Relaxed structures from a DFT study of O on As's site at the intrinsic stacking fault on (111) in GaAs (F-43m)

They can include metastable forms, forms that only their symmetry keeps from distorting, and reference structures, such as a clean host or a free molecule. Many lattices were held, and may come from another functional. Learned potentials proposed many of the starting structures, and made any amorphous part.

A periodic cell with the fault and a point defect at one site (95 As, 96 Ga and 1 O atoms, charge +1), relaxed in r2SCAN:
192
Lattice="12.0318 -6.9465 0 0 13.8931 0 0 0 26.2312" pbc="T T T"
Ga 10.053 -3.474 0.008
Ga 2.016 10.447 0.008
As 6.037 -3.464 2.438
As 8.04 0.006 2.437
As 10.043 3.484 2.43
As 0.017 6.964 2.438
As 4.023 6.963 2.437
As 8.036 6.959 2.43
As 10.074 -3.479 2.482
As 0.019 0.013 2.455
As 4.026 0.011 2.452
As 2.02 3.484 2.452
As 6.022 3.479 2.457
As 2.022 10.467 2.482
Ga 8.041 2.324 3.244
Ga 6.032 5.805 3.244
Ga 10.039 5.798 3.24
Ga 8.044 -4.621 3.254
Ga 2.022 -1.097 3.324
Ga 6.036 -1.149 3.255
Ga 10.048 -1.148 3.254
Ga 0.059 2.303 3.324
Ga 4.011 2.318 3.273
Ga 2.02 5.805 3.255
Ga 0.018 9.28 3.254
Ga 4.028 9.28 3.253
As 8.048 -4.617 5.714
As 6.026 -1.147 5.713
As 10.045 -1.144 5.711
As 4.042 2.336 5.749
As 8.058 2.329 5.701
As 2.018 5.796 5.713
As 6.044 5.817 5.701
As 10.037 5.797 5.699
As 0.024 9.282 5.714
As 4.03 9.275 5.711
As 2.031 -1.065 5.83
As 0.092 2.294 5.83
Ga 10.056 -5.787 6.504
Ga 4.019 -2.31 6.531
Ga 8.036 -2.298 6.518
Ga 6.059 1.178 6.509
Ga 10.053 1.169 6.53
Ga 0.007 4.638 6.53
Ga 8.034 4.641 6.518
Ga 4.048 4.662 6.509
Ga 2.026 8.112 6.518
Ga 6.037 8.125 6.529
Ga 0.014 11.606 6.504
Ga 2.132 1.232 6.835
O 2.403 1.388 8.835
As 8.017 -2.32 8.973
As 3.946 -2.197 8.976
As 10.031 1.104 8.985
As 6.001 1.186 8.955
As 0.068 4.519 8.976
As 4.026 4.607 8.955
As 8.035 4.641 8.974
As 12.028 4.581 8.967
As 1.997 8.107 8.973
As 5.97 8.139 8.985
As 9.979 8.129 8.967
Ga 3.842 0.226 9.645
Ga 2.116 3.217 9.645
Ga 10.031 -3.457 9.826
Ga 5.974 -3.407 9.813
Ga 7.989 -0.017 9.811
Ga 10.001 3.423 9.824
Ga 6.038 3.488 9.789
Ga 0.035 6.88 9.813
Ga 3.978 6.931 9.811
Ga 7.963 6.953 9.824
Ga 2.02 10.419 9.826
Ga 11.658 6.733 9.966
As 3.941 0.035 12.156
As 1.999 3.399 12.156
As 10.002 -3.476 12.279
As 7.986 -0.008 12.269
As 12.017 -0.021 12.271
As 6.013 3.474 12.252
As 10.004 3.452 12.283
As 3.984 6.923 12.269
As 7.989 6.942 12.283
As 12.003 6.933 12.335
As 1.989 10.403 12.279
As 5.988 10.422 12.271
Ga 3.983 -2.289 13.056
Ga 7.992 -2.316 13.106
Ga 10 1.132 13.104
Ga 2.012 1.164 13.127
Ga 5.967 1.157 13.058
Ga 0.007 4.597 13.056
Ga 3.983 4.592 13.057
Ga 8.004 4.624 13.113
Ga 12.011 4.587 13.122
Ga 1.988 8.083 13.106
Ga 5.978 8.098 13.104
Ga 9.976 8.113 13.122
As 3.996 -2.301 15.533
As 5.989 1.148 15.533
As 0.003 4.615 15.533
As 3.986 4.616 15.533
As 8.009 -2.322 15.566
As 1.984 1.148 15.579
As 10.011 1.144 15.566
As 8.004 4.624 15.572
As 12.014 4.619 15.579
As 1.991 8.101 15.566
As 5.994 8.102 15.566
As 10.004 8.099 15.579
Ga 10.024 -3.471 16.382
Ga 3.999 -0.004 16.392
Ga 7.997 -0.004 16.379
Ga 12.022 -0.015 16.378
Ga 1.994 3.47 16.392
Ga 5.991 3.462 16.371
Ga 10.007 3.459 16.395
Ga 3.992 6.932 16.379
Ga 7.997 6.941 16.395
Ga 12.009 6.936 16.396
Ga 2.003 10.421 16.382
Ga 5.995 10.423 16.378
As 10.023 -3.471 18.836
As 4.005 -0.001 18.845
As 8.009 0 18.836
As 12.025 -0.006 18.835
As 1.999 3.473 18.845
As 6.005 3.47 18.829
As 10.018 3.47 18.847
As 4.002 6.94 18.836
As 8.011 6.945 18.847
As 12.023 6.944 18.848
As 2.003 10.42 18.836
As 6.005 10.421 18.835
Ga 8.015 -4.628 19.654
Ga 12.026 -4.63 19.662
Ga 6.011 -1.16 19.667
Ga 10.018 -1.156 19.657
Ga 4.006 2.315 19.663
Ga 8.009 2.314 19.659
Ga 12.029 2.313 19.654
Ga 1.999 5.789 19.666
Ga 6.006 5.784 19.659
Ga 10.018 5.787 19.667
Ga 4.006 9.258 19.657
Ga 2.001 12.734 19.662
As 8.024 -4.627 22.114
As 2.008 -1.155 22.119
As 6.02 -1.158 22.126
As 10.027 -1.154 22.116
As 0.001 2.32 22.119
As 4.012 2.319 22.12
As 8.018 2.317 22.117
As 2.005 5.796 22.126
As 6.014 5.789 22.117
As 10.026 5.791 22.125
As 0.003 9.266 22.114
As 4.011 9.265 22.116
Ga 10.03 -5.784 22.938
Ga 4.013 -2.313 22.939
Ga 8.03 -2.316 22.945
Ga 2.008 1.162 22.936
Ga 6.016 1.16 22.941
Ga 10.029 1.162 22.931
Ga 0.001 4.636 22.939
Ga 4.01 4.634 22.941
Ga 8.018 4.632 22.938
Ga 2.007 8.115 22.945
Ga 6.019 8.108 22.931
Ga 0.004 11.582 22.938
As 10.039 -5.781 25.399
As 4.021 -2.308 25.4
As 8.044 -2.316 25.408
As 2.015 1.166 25.396
As 6.023 1.162 25.401
As 10.035 1.165 25.389
As 0.01 4.64 25.4
As 4.016 4.638 25.401
As 8.023 4.635 25.398
As 2.014 8.128 25.408
As 6.024 8.112 25.389
As 0.011 11.588 25.399
Ga 6.03 -3.467 26.21
Ga 0.014 0.011 26.217
Ga 4.017 0.007 26.217
Ga 8.033 0.005 26.209
Ga 2.012 3.479 26.217
Ga 6.019 3.477 26.222
Ga 10.036 3.481 26.203
Ga 0.011 6.959 26.21
Ga 4.019 6.958 26.21
Ga 8.03 6.954 26.203

A periodic cell with the fault and a point defect at one site (95 As, 96 Ga and 1 O atoms, charge +1), relaxed in r2SCAN:
192
Lattice="12.0318 -6.9465 0 0 13.8931 0 0 0 26.2312" pbc="T T T"
Ga 5.99 3.473 0.011
Ga 1.995 10.447 0.011
As 6 -3.464 2.433
As 8.006 0.012 2.433
As 12.02 0.016 2.441
As 10.006 3.482 2.442
As 3.994 6.962 2.442
As 8.003 6.951 2.441
As 12.017 -6.937 2.455
As 10.021 -3.468 2.459
As 3.992 0.012 2.458
As 1.991 3.483 2.455
As 5.968 3.467 2.485
As 1.989 10.466 2.485
Ga 6.004 -1.149 3.243
Ga 10.012 -1.142 3.247
Ga 8.002 9.27 3.247
Ga 1.99 -1.099 3.328
Ga 0.001 2.317 3.275
Ga 3.953 2.302 3.328
Ga 8 2.324 3.257
Ga 12.016 2.332 3.257
Ga 1.991 5.804 3.259
Ga 5.995 5.797 3.257
Ga 10.008 5.796 3.259
Ga 3.994 9.279 3.257
As 6.005 -1.152 5.703
As 9.997 -1.131 5.704
As 7.993 2.327 5.717
As 12.012 2.326 5.715
As 1.992 5.794 5.716
As 5.996 5.8 5.715
As 10.015 5.798 5.716
As 3.986 9.28 5.717
As 7.984 9.274 5.704
As 12 -4.613 5.751
As 1.979 -1.067 5.833
As 3.918 2.292 5.833
Ga 3.996 -2.289 6.508
Ga 8.008 -2.308 6.521
Ga 11.994 -2.286 6.511
Ga 5.986 1.157 6.508
Ga 10.005 1.176 6.533
Ga 4.003 4.636 6.534
Ga 8.006 4.646 6.521
Ga 12.024 4.635 6.534
Ga 1.985 8.11 6.521
Ga 5.99 8.114 6.533
Ga 9.983 8.122 6.511
Ga 1.878 1.231 6.837
O 1.603 1.389 8.836
As 10.038 -5.763 8.957
As 8.005 -2.308 8.977
As 12.014 -2.341 8.957
As 6.062 1.18 8.97
As 10.07 1.19 8.988
As 3.94 4.515 8.979
As 8.023 4.623 8.976
As 6.009 8.047 8.989
As 2.011 8.104 8.976
As 4.013 11.524 8.97
As 0.063 11.694 8.979
Ga 0.166 0.225 9.648
Ga 1.892 3.216 9.648
Ga 10.002 -3.461 9.792
Ga 8.078 0.003 9.827
Ga 6.01 3.487 9.83
Ga 10.067 3.538 9.817
Ga 0.031 6.929 9.815
Ga 3.974 6.877 9.817
Ga 8.051 6.926 9.815
Ga 1.989 10.416 9.829
Ga 6.04 10.366 9.828
Ga 4.384 -0.217 9.97
As 0.066 0.032 12.159
As 2.008 3.396 12.159
As 10.025 -3.475 12.255
As 4.035 -0.017 12.338
As 8.049 -0.008 12.286
As 6.036 3.468 12.283
As 10.05 3.473 12.275
As 0.022 6.921 12.273
As 4.021 6.923 12.274
As 8.052 6.936 12.273
As 2.018 10.401 12.282
As 6.034 10.395 12.286
Ga 10.071 -5.792 13.061
Ga 8.033 -2.326 13.116
Ga 10.059 1.15 13.107
Ga 1.994 1.162 13.13
Ga 6.062 1.163 13.126
Ga 0.022 4.59 13.061
Ga 3.998 4.595 13.059
Ga 8.045 4.628 13.11
Ga 2.017 8.08 13.11
Ga 6.037 8.075 13.107
Ga 4.026 11.531 13.126
Ga 0.023 11.602 13.059
As 10.051 -5.8 15.537
As 0.021 4.615 15.537
As 4.005 4.614 15.537
As 0.011 11.59 15.537
As 8.035 -2.324 15.576
As 2.024 1.146 15.582
As 6.035 1.151 15.582
As 10.045 1.153 15.569
As 8.03 4.623 15.57
As 2.016 8.099 15.57
As 6.028 8.089 15.57
As 4.025 11.564 15.582
Ga 10.049 -3.487 16.374
Ga 0.009 -0.005 16.395
Ga 4.031 -0.012 16.4
Ga 8.043 -0.008 16.399
Ga 2.014 3.468 16.395
Ga 6.016 3.473 16.385
Ga 10.044 3.475 16.382
Ga 0.015 6.93 16.382
Ga 4.018 6.93 16.382
Ga 8.043 6.941 16.382
Ga 2.005 10.419 16.385
Ga 6.033 10.404 16.399
As 10.034 -3.477 18.833
As 0.002 -0.001 18.848
As 2.008 3.473 18.848
As 6.016 3.475 18.84
As 10.034 3.474 18.839
As 0.005 6.94 18.839
As 4.014 6.94 18.839
As 8.03 6.946 18.839
As 2.004 10.42 18.839
As 6.021 -3.477 18.85
As 4.016 -0.002 18.851
As 8.028 -0.002 18.85
Ga 8.03 -4.633 19.663
Ga 2.007 -1.16 19.666
Ga 6.021 -1.16 19.67
Ga 10.033 -1.163 19.663
Ga 0.002 2.315 19.666
Ga 4.014 2.317 19.666
Ga 8.025 2.319 19.658
Ga 2.009 5.789 19.67
Ga 6.021 5.79 19.661
Ga 10.029 5.787 19.67
Ga 0.002 9.258 19.661
Ga 4.01 9.259 19.658
As 8.022 -4.629 22.121
As 12.029 -4.627 22.124
As 2.001 -1.154 22.123
As 6.015 -1.155 22.128
As 10.027 -1.157 22.12
As 4.007 2.32 22.123
As 8.017 2.32 22.118
As 12.029 2.319 22.119
As 2.004 5.797 22.129
As 6.013 5.793 22.12
As 10.021 5.79 22.129
As 4.007 9.267 22.118
Ga 10.025 -5.786 22.945
Ga 4.005 -2.311 22.941
Ga 8.023 -2.314 22.942
Ga 2.002 1.162 22.94
Ga 6.011 1.164 22.941
Ga 10.023 1.162 22.935
Ga -0.001 4.635 22.945
Ga 4.009 4.636 22.943
Ga 8.012 4.632 22.948
Ga 12.028 4.634 22.943
Ga 2.002 8.116 22.948
Ga 6.013 8.109 22.935
As 10.02 -5.784 25.405
As 4 -2.305 25.403
As 8.019 -2.312 25.401
As 12.026 -2.308 25.405
As 1.996 1.166 25.4
As 6.003 1.165 25.403
As 10.018 1.165 25.393
As 4.001 4.64 25.404
As 7.999 4.631 25.412
As 12.021 4.639 25.404
As 1.997 8.128 25.411
As 6.007 8.112 25.393
Ga 12.026 -6.94 26.22
Ga 6.007 -3.465 26.207
Ga 10.024 -3.469 26.225
Ga 3.997 0.011 26.221
Ga 8.012 0.008 26.207
Ga 12.024 0.012 26.213
Ga 1.999 3.479 26.221
Ga 10.012 3.48 26.214
Ga 4 6.96 26.214
Ga 8.01 6.951 26.213

A periodic cell with the fault and a point defect at one site (95 As, 96 Ga and 1 O atoms, charge +1), relaxed in r2SCAN:
192
Lattice="12.0318 -6.9465 0 0 13.8931 0 0 0 26.2312" pbc="T T T"
As 10.084 -3.589 2.445
As 6 -3.463 2.437
As 3.879 0.01 2.444
As 8.021 0.002 2.449
As 1.947 3.357 2.445
As 6.031 3.483 2.437
As 10.099 3.584 2.445
As 0 6.93 2.437
As 4.01 6.948 2.449
As 8.152 6.956 2.445
As 1.932 10.531 2.445
O -0.001 0.003 2.908
Ga 8.013 -4.625 3.251
Ga 10.044 -1.219 3.257
Ga 5.952 -1.14 3.257
Ga 1.723 -0.993 3.278
Ga 0 1.995 3.28
Ga 4.019 2.321 3.251
Ga 8.067 2.365 3.257
Ga 1.987 5.727 3.257
Ga 6.08 5.806 3.257
Ga 10.307 5.953 3.279
Ga 0 9.255 3.251
Ga 3.965 9.311 3.257
As 8.025 -4.632 5.707
As 10.024 -1.167 5.705
As 1.967 -1.135 5.717
As 6.007 -1.149 5.705
As 0 2.274 5.718
As 4.007 2.315 5.707
As 8.031 2.32 5.705
As 2.007 5.779 5.705
As 6.024 5.797 5.705
As 10.064 5.811 5.717
As 0 9.267 5.707
As 4 9.266 5.705
Ga 3.999 -2.307 6.503
Ga 8.015 -2.318 6.524
Ga 6.015 1.167 6.524
Ga 10.033 1.155 6.524
Ga 0 4.619 6.504
Ga 4.017 4.628 6.524
Ga 8.033 4.639 6.503
Ga 1.999 8.102 6.524
Ga 6.016 8.113 6.524
Ga 10.022 -5.785 6.567
Ga 2.01 1.161 6.567
Ga 0 11.574 6.567
As 10.022 -5.786 9.007
As 3.998 -2.308 8.963
As 8.016 -2.313 8.976
As 2.009 1.161 9.007
As 6.019 1.162 8.976
As 10.027 1.154 8.976
As 0 4.619 8.963
As 4.015 4.633 8.976
As 8.033 4.639 8.963
As 2.004 8.1 8.976
As 6.012 8.108 8.976
As 0 11.574 9.007
Ga 6.008 -3.467 9.793
Ga 10.023 -3.466 9.808
Ga 0 0.001 9.819
Ga 4.018 0.001 9.808
Ga 8.021 0.001 9.801
Ga 2.009 3.481 9.808
Ga 6.024 3.479 9.793
Ga 10.023 3.468 9.808
Ga 0 6.938 9.793
Ga 4.011 6.948 9.801
Ga 8.014 6.947 9.808
Ga 2.009 10.415 9.808
As 6.012 -3.471 12.262
As 10.025 -3.469 12.273
As -0.001 0 12.281
As 4.013 -0.001 12.273
As 8.021 0 12.267
As 2.005 3.477 12.273
As 6.019 3.475 12.262
As 10.024 3.471 12.273
As 0 6.943 12.262
As 4.01 6.947 12.267
As 8.018 6.946 12.273
As 2.007 10.418 12.273
Ga 10.022 -5.787 13.096
Ga 4.011 -2.316 13.098
Ga 8.016 -2.314 13.092
Ga 2.008 1.16 13.096
Ga 6.018 1.161 13.092
Ga 10.027 1.154 13.092
Ga -0.001 4.633 13.098
Ga 4.014 4.632 13.092
Ga 8.019 4.63 13.098
Ga 2.004 8.101 13.092
Ga 6.012 8.107 13.092
Ga -0.001 11.574 13.096
As 10.025 -5.787 15.564
As 4.011 -2.315 15.565
As 8.019 -2.314 15.561
As 2.008 1.16 15.564
As 6.018 1.16 15.561
As 10.028 1.156 15.561
As 0 4.632 15.566
As 4.014 4.632 15.561
As 8.022 4.632 15.565
As 2.005 8.102 15.561
As 6.014 8.107 15.561
As 0 11.576 15.564
Ga 6.016 -3.472 16.382
Ga 10.024 -3.47 16.379
Ga 0.001 0.001 16.374
Ga 4.014 0.002 16.379
Ga 8.022 0.001 16.379
Ga 2.009 3.476 16.379
Ga 6.017 3.474 16.382
Ga 10.027 3.471 16.379
Ga 0.001 6.947 16.382
Ga 4.011 6.947 16.379
Ga 8.019 6.949 16.379
Ga 2.006 10.417 16.379
As 6.014 -3.472 18.84
As 10.024 -3.469 18.837
As 0 0.001 18.832
As 4.015 0.001 18.837
As 8.021 0.001 18.837
As 2.008 3.478 18.837
As 6.018 3.475 18.84
As 10.025 3.47 18.837
As 0 6.945 18.84
As 4.011 6.947 18.837
As 8.017 6.948 18.837
As 2.007 10.416 18.837
Ga 8.02 -4.629 19.649
Ga 2.008 -1.158 19.637
Ga 0 2.319 19.637
Ga 4.012 2.317 19.649
Ga 10.025 5.788 19.637
Ga 0 9.261 19.649
Ga 6.019 -1.157 19.656
Ga 10.025 -1.154 19.656
Ga 8.02 2.314 19.656
Ga 2.007 5.793 19.656
Ga 6.013 5.79 19.656
Ga 4.013 9.26 19.656
As 8.012 -4.625 22.112
As 2.013 -1.162 22.099
As 6.021 -1.159 22.118
As 10.025 -1.151 22.118
As 0 2.325 22.099
As 4.02 2.322 22.112
As 8.017 2.312 22.118
As 2.006 5.795 22.118
As 6.011 5.787 22.118
As 10.019 5.785 22.099
As 0 9.252 22.113
As 4.015 9.259 22.118
Ga 10.025 -5.787 22.881
Ga 4.018 -2.319 22.926
Ga 8.028 -2.312 22.942
Ga 2.008 1.16 22.881
Ga 6.015 1.152 22.942
Ga 10.021 1.163 22.942
Ga 0 4.64 22.925
Ga 4.004 4.634 22.942
Ga 8.014 4.628 22.925
Ga 2.011 8.11 22.942
Ga 6.018 8.098 22.942
Ga 0.001 11.575 22.881
As 9.986 -5.765 25.369
As 4.019 -2.32 25.385
As 8.028 -2.316 25.404
As 2.046 1.182 25.369
As 6.011 1.154 25.404
As 10.024 1.165 25.404
As 0 4.642 25.384
As 4.004 4.63 25.404
As 8.012 4.627 25.384
As 2.007 8.112 25.404
As 6.021 8.1 25.404
As 0 11.531 25.369
Ga 0 0.001 25.776
Ga 6.022 -3.476 26.217
Ga 10.043 -3.454 26.227
Ga 4.019 -0.022 26.227
Ga 8.021 0.001 26.228
Ga 1.989 3.493 26.227
Ga 6.01 3.471 26.217
Ga 10.003 3.479 26.227
Ga 4.011 6.948 26.228
Ga 8.014 6.924 26.227
Ga 0 6.955 26.217
Ga 2.029 10.426 26.228

A periodic cell with the fault and a point defect at one site (95 As, 96 Ga and 1 O atoms, charge +1), relaxed in r2SCAN:
192
Lattice="12.0318 -6.9465 0 0 13.8931 0 0 0 26.2312" pbc="T T T"
Ga 0.122 0.072 0.284
O 0.393 0.228 2.281
As 10.093 -3.587 2.43
As 8.021 -0.055 2.436
As 3.989 0.026 2.413
As 12.021 -0.003 2.432
As 2.017 3.444 2.413
As 10.019 3.416 2.423
As 6.021 3.477 2.434
As 3.962 6.976 2.436
As 7.967 6.97 2.423
As 6.007 10.414 2.432
As 1.939 10.536 2.43
Ga 1.829 -0.933 3.098
Ga 0.105 2.054 3.099
Ga 8.025 -4.612 3.275
Ga 5.98 -1.172 3.26
Ga 10.052 -1.227 3.259
Ga 4.024 2.324 3.253
Ga 7.989 2.262 3.274
Ga 1.974 5.767 3.26
Ga 5.953 5.789 3.274
Ga 0.018 9.257 3.275
Ga 3.963 9.321 3.259
Ga 9.646 5.57 3.41
As 12.025 -4.723 5.598
As 1.922 12.777 5.597
As 5.985 -1.164 5.707
As 10.006 -1.186 5.705
As 3.988 2.304 5.709
As 7.999 2.289 5.721
As 12.014 2.295 5.718
As 1.983 5.766 5.707
As 5.981 5.784 5.721
As 3.976 9.26 5.705
As 7.994 9.258 5.718
As 10.003 5.776 5.767
Ga 10.008 -5.771 6.524
Ga 12.012 -2.377 6.466
Ga 7.992 -2.321 6.537
Ga 1.982 1.145 6.538
Ga 5.983 1.145 6.542
Ga 10.01 1.132 6.536
Ga 3.983 4.611 6.542
Ga 1.985 8.083 6.537
Ga 5.985 8.105 6.536
Ga 0.005 11.554 6.524
Ga 3.946 11.593 6.466
Ga 7.961 4.597 6.554
As 12.013 -2.354 8.938
As 3.967 11.583 8.938
As 8 -2.322 8.985
As 1.989 1.149 8.984
As 5.996 1.147 8.99
As 10.011 1.141 8.984
As 3.991 4.621 8.99
As 8.001 4.62 8.998
As 12.018 4.626 8.975
As 1.988 8.09 8.985
As 5.993 8.101 8.984
As 10.015 8.096 8.975
Ga 10.01 -3.482 9.806
Ga 3.99 -0.012 9.81
Ga 8.003 -0.008 9.815
Ga 12.017 -0.032 9.788
Ga 1.984 3.463 9.81
Ga 5.992 3.46 9.82
Ga 10.017 3.46 9.805
Ga 3.993 6.936 9.815
Ga 8.004 6.946 9.805
Ga 12.019 6.94 9.811
Ga 1.989 10.411 9.806
Ga 5.98 10.425 9.788
As 10.016 -3.478 12.272
As 3.998 -0.008 12.276
As 8.01 -0.005 12.279
As 12.021 -0.015 12.261
As 1.991 3.468 12.276
As 6.005 3.468 12.283
As 10.018 3.468 12.272
As 4 6.941 12.279
As 8.011 6.943 12.272
As 12.02 6.941 12.276
As 1.996 10.415 12.272
As 5.997 10.42 12.261
Ga 8.007 -2.323 13.097
Ga 12.02 -2.321 13.11
Ga 10.021 1.15 13.098
Ga 1.994 1.152 13.104
Ga 6.003 1.15 13.106
Ga 3.997 4.625 13.106
Ga 8.013 4.627 13.104
Ga 12.023 4.625 13.102
Ga 1.991 8.097 13.097
Ga 6.005 8.105 13.098
Ga 10.016 8.101 13.102
Ga 3.999 11.571 13.11
As 10.025 -5.788 15.571
As 8.018 -2.318 15.567
As 12.028 -2.311 15.58
As 2.003 1.157 15.572
As 6.012 1.155 15.573
As 10.026 1.159 15.568
As 4.006 4.63 15.573
As 8.019 4.631 15.574
As 2.001 8.105 15.567
As 6.015 8.104 15.568
As -0.001 11.578 15.57
As 4.012 11.574 15.579
Ga 12.031 -6.946 16.391
Ga 6.021 -3.477 16.401
Ga 10.024 -3.473 16.394
Ga 4.008 -0.001 16.396
Ga 8.021 -0.001 16.387
Ga 12.03 0.008 16.401
Ga 2.002 3.473 16.396
Ga 6.012 3.472 16.393
Ga 10.028 3.474 16.393
Ga 4.008 6.948 16.387
Ga 8.022 6.948 16.393
Ga 2.003 10.419 16.394
As 8.026 0.002 18.844
As 4.014 6.951 18.844
As 6.034 -3.478 18.862
As 10.032 -3.469 18.854
As 0.004 0.003 18.85
As 4.013 0 18.855
As 2.006 3.476 18.855
As 6.015 3.474 18.851
As 10.032 3.48 18.853
As 8.029 6.95 18.853
As 0.004 6.966 18.862
As 2.011 10.424 18.854
Ga 8.043 -4.636 19.692
Ga 2.007 -1.155 19.67
Ga 6.023 -1.157 19.664
Ga 10.033 -1.15 19.665
Ga 0.002 2.317 19.67
Ga 4.01 2.316 19.674
Ga 8.026 2.319 19.658
Ga 2.009 5.796 19.664
Ga 6.021 5.793 19.658
Ga 10.036 5.795 19.671
Ga 0.006 9.285 19.692
Ga 4.02 9.265 19.665
As 2.016 -1.15 22.136
As 6.03 -1.156 22.123
As 10.04 -1.145 22.125
As 0.011 2.323 22.136
As 4.013 2.318 22.139
As 8.034 2.322 22.116
As 2.014 5.802 22.123
As 6.027 5.798 22.116
As 10.04 5.798 22.14
As 4.027 9.268 22.125
As 8.065 -4.64 22.166
As 0.013 9.306 22.166
Ga 4.026 -2.31 22.942
Ga 8.039 -2.31 22.939
Ga 6.031 1.163 22.929
Ga 10.041 1.172 22.939
Ga 0.011 4.643 22.942
Ga 4.022 4.643 22.929
Ga 8.029 4.636 22.927
Ga 2.018 8.118 22.939
Ga 6.034 8.111 22.939
Ga 10.081 -5.805 23.009
Ga 2.002 1.157 22.956
Ga 0.012 11.634 23.009
As 4.018 -2.307 25.399
As 8.036 -2.306 25.397
As 2.033 1.175 25.432
As 6.048 1.168 25.386
As 10.048 1.174 25.399
As 0.01 4.634 25.399
As 8.026 4.635 25.387
As 4.035 4.655 25.386
As 2.02 8.114 25.397
As 6.04 8.116 25.399
As 10.113 -5.814 25.514
As 0.021 11.667 25.514
Ga 6.027 -3.459 26.206
Ga 10.03 -3.47 26.215
Ga 4.049 0.017 26.196
Ga 8.043 0.009 26.212
Ga 2.039 3.5 26.196
Ga 6.023 3.478 26.206
Ga 10.037 3.497 26.191
Ga 8.046 6.945 26.191
Ga 0.017 6.95 26.206
Ga 4.029 6.963 26.212
Ga 2.009 10.423 26.216
